Relaxed surfaces of GeNiCu2 (Pmmn)

Miller indices refer to the conventional cell with roughly a = 5.1 Å, b = 4.2 Å, c = 4.5 Å. A slab's termination, or an adsorbate's site, needn't be the most stable one. Unless it was free, the lattice is the bulk crystal's, which may come from another functional.

A (201) slab with S added as an adsorbate (Cu32Ge16Ni16S), relaxed in r2SCAN with the first 32 atoms held:
65
Lattice="8.2222 0 0 0 10.5009 0 0 0 21.4136" pbc="T T F"
Ge 2.056 0.369 5.909
Ge 6.167 0.369 5.909
Cu 2.056 2.882 5.929
Cu 6.167 2.882 5.929
Cu 2.056 8.158 6.022
Cu 6.167 8.158 6.022
Ni 2.056 5.551 6.176
Ni 6.167 5.551 6.176
Ge 0 6.793 6.286
Ge 4.111 6.793 6.286
Cu 0 4.139 6.387
Cu 4.111 4.139 6.387
Cu 0 9.483 6.383
Cu 4.111 9.483 6.383
Ni 0 1.485 6.564
Ni 4.111 1.485 6.564
Ge 2.056 4.244 8.051
Ge 6.167 4.244 8.051
Ni 2.056 9.646 8.072
Ni 6.167 9.646 8.072
Cu 2.056 1.679 8.157
Cu 6.167 1.679 8.157
Cu 2.056 6.98 8.165
Cu 6.167 6.98 8.165
Ni 0 5.537 8.6
Ni 4.111 5.537 8.6
Cu 0 8.199 8.556
Cu 4.111 8.199 8.556
Ge 0 0.306 8.696
Ge 4.111 0.306 8.696
Cu 0 2.981 8.672
Cu 4.111 2.981 8.672
Cu 6.167 5.701 10.23
Ge 2.056 8.317 10.239
Ge 6.167 8.339 10.225
Cu 2.056 0.462 10.327
Cu 6.167 0.477 10.339
Ni 6.167 3.137 10.289
Ni 2.056 3.153 10.332
Cu 2.056 5.689 10.278
Cu 0.003 1.676 10.746
Cu 4.108 1.676 10.746
Cu 4.118 6.972 10.821
Cu 8.215 6.972 10.821
Ni 0 9.522 10.804
Ni 4.111 9.522 10.804
Ge 4.133 4.415 10.856
Ge 8.2 4.415 10.856
Ni 6.167 7.155 12.413
Cu 2.056 4.34 12.51
Cu 6.167 4.576 12.499
Ni 2.056 7.258 12.501
Cu 2.056 9.712 12.491
Cu 6.167 9.709 12.483
Ge 2.056 1.805 12.6
Ge 6.167 1.841 12.629
Ni 4.165 3.062 12.732
Ni 8.168 3.062 12.732
Cu 4.114 0.495 12.902
Cu 8.22 0.495 12.902
Ge 4.163 8.375 12.995
Ge 8.17 8.375 12.995
Cu 0.019 5.767 13.1
Cu 4.092 5.767 13.1
S 2.056 5.776 14.171

A (201) slab with S added as an adsorbate (Cu32Ge16Ni16S), relaxed in r2SCAN with the first 32 atoms held:
65
Lattice="8.2222 0 0 0 10.5009 0 0 0 21.4136" pbc="T T F"
Ge 2.056 0.369 5.909
Ge 6.167 0.369 5.909
Cu 2.056 2.882 5.929
Cu 6.167 2.882 5.929
Cu 2.056 8.158 6.022
Cu 6.167 8.158 6.022
Ni 2.056 5.551 6.176
Ni 6.167 5.551 6.176
Ge 0 6.793 6.286
Ge 4.111 6.793 6.286
Cu 0 4.139 6.387
Cu 4.111 4.139 6.387
Cu 0 9.483 6.383
Cu 4.111 9.483 6.383
Ni 0 1.485 6.564
Ni 4.111 1.485 6.564
Ge 2.056 4.244 8.051
Ge 6.167 4.244 8.051
Ni 2.056 9.646 8.072
Ni 6.167 9.646 8.072
Cu 2.056 1.679 8.157
Cu 6.167 1.679 8.157
Cu 2.056 6.98 8.165
Cu 6.167 6.98 8.165
Ni 0 5.537 8.6
Ni 4.111 5.537 8.6
Cu 0 8.199 8.556
Cu 4.111 8.199 8.556
Ge 0 0.306 8.696
Ge 4.111 0.306 8.696
Cu 0 2.981 8.672
Cu 4.111 2.981 8.672
Ge 2.042 8.335 10.224
Ge 6.165 8.346 10.201
Cu 2.04 0.434 10.318
Cu 6.177 0.461 10.333
Ni 6.166 3.129 10.343
Cu 2.033 5.666 10.265
Cu 6.166 5.679 10.251
Ni 2.067 3.12 10.362
Cu 4.11 1.648 10.73
Cu 8.218 1.693 10.791
Cu 4.095 6.983 10.755
Cu 8.209 6.952 10.82
Ni 4.115 9.516 10.83
Ni 8.208 9.511 10.809
Ge 0.006 4.391 10.867
Ge 4.094 4.432 10.86
Ni 6.138 7.224 12.345
Ni 2.047 7.208 12.361
Ge 2.059 1.779 12.536
Cu 6.178 4.551 12.513
Cu 2.06 9.681 12.518
Cu 6.145 9.699 12.507
Ge 6.156 1.829 12.612
Cu 2.056 4.534 12.595
Ni 4.123 3.08 12.688
Ni 8.203 3.047 12.848
Cu 4.111 0.492 12.911
Cu 8.214 0.465 12.916
Cu 4.125 5.794 12.976
Ge 4.097 8.315 13.011
Ge 8.202 8.379 12.997
Cu 8.149 5.95 13.145
S 0.7 4.37 14.398

A (201) slab with S added as an adsorbate (Cu32Ge16Ni16S), relaxed in r2SCAN with the first 32 atoms held:
65
Lattice="8.2222 0 0 0 10.5009 0 0 0 21.4136" pbc="T T F"
Ge 2.056 0.369 5.909
Ge 6.167 0.369 5.909
Cu 2.056 2.882 5.929
Cu 6.167 2.882 5.929
Cu 2.056 8.158 6.022
Cu 6.167 8.158 6.022
Ni 2.056 5.551 6.176
Ni 6.167 5.551 6.176
Ge 0 6.793 6.286
Ge 4.111 6.793 6.286
Cu 0 4.139 6.387
Cu 4.111 4.139 6.387
Cu 0 9.483 6.383
Cu 4.111 9.483 6.383
Ni 0 1.485 6.564
Ni 4.111 1.485 6.564
Ge 2.056 4.244 8.051
Ge 6.167 4.244 8.051
Ni 2.056 9.646 8.072
Ni 6.167 9.646 8.072
Cu 2.056 1.679 8.157
Cu 6.167 1.679 8.157
Cu 2.056 6.98 8.165
Cu 6.167 6.98 8.165
Ni 0 5.537 8.6
Ni 4.111 5.537 8.6
Cu 0 8.199 8.556
Cu 4.111 8.199 8.556
Ge 0 0.306 8.696
Ge 4.111 0.306 8.696
Cu 0 2.981 8.672
Cu 4.111 2.981 8.672
Ge 2.048 8.34 10.212
Ge 6.174 8.34 10.212
Cu 2.062 0.443 10.319
Cu 6.16 0.443 10.319
Cu 2.046 5.67 10.294
Cu 6.177 5.67 10.294
Ni 2.057 3.13 10.377
Ni 6.165 3.13 10.377
Cu 0 1.655 10.744
Cu 4.111 1.662 10.737
Cu 0 6.962 10.826
Cu 4.111 6.985 10.751
Ni 0 9.517 10.783
Ni 4.111 9.514 10.839
Ge 0 4.396 10.85
Ge 4.111 4.429 10.856
Ni 2.089 7.237 12.359
Ni 6.133 7.237 12.359
Cu 2.093 9.709 12.512
Cu 6.129 9.709 12.512
Ge 2.077 1.81 12.566
Ge 6.145 1.81 12.566
Ni 4.111 3.13 12.695
Cu 1.934 4.568 12.68
Cu 6.288 4.568 12.68
Ni 0 2.951 12.754
Cu 0 0.453 12.898
Cu 4.111 0.52 12.918
Cu 4.111 5.751 12.945
Ge 4.111 8.313 13.023
Ge 0 8.476 12.986
Cu 0 6.147 13.19
S 0 4.359 14.34
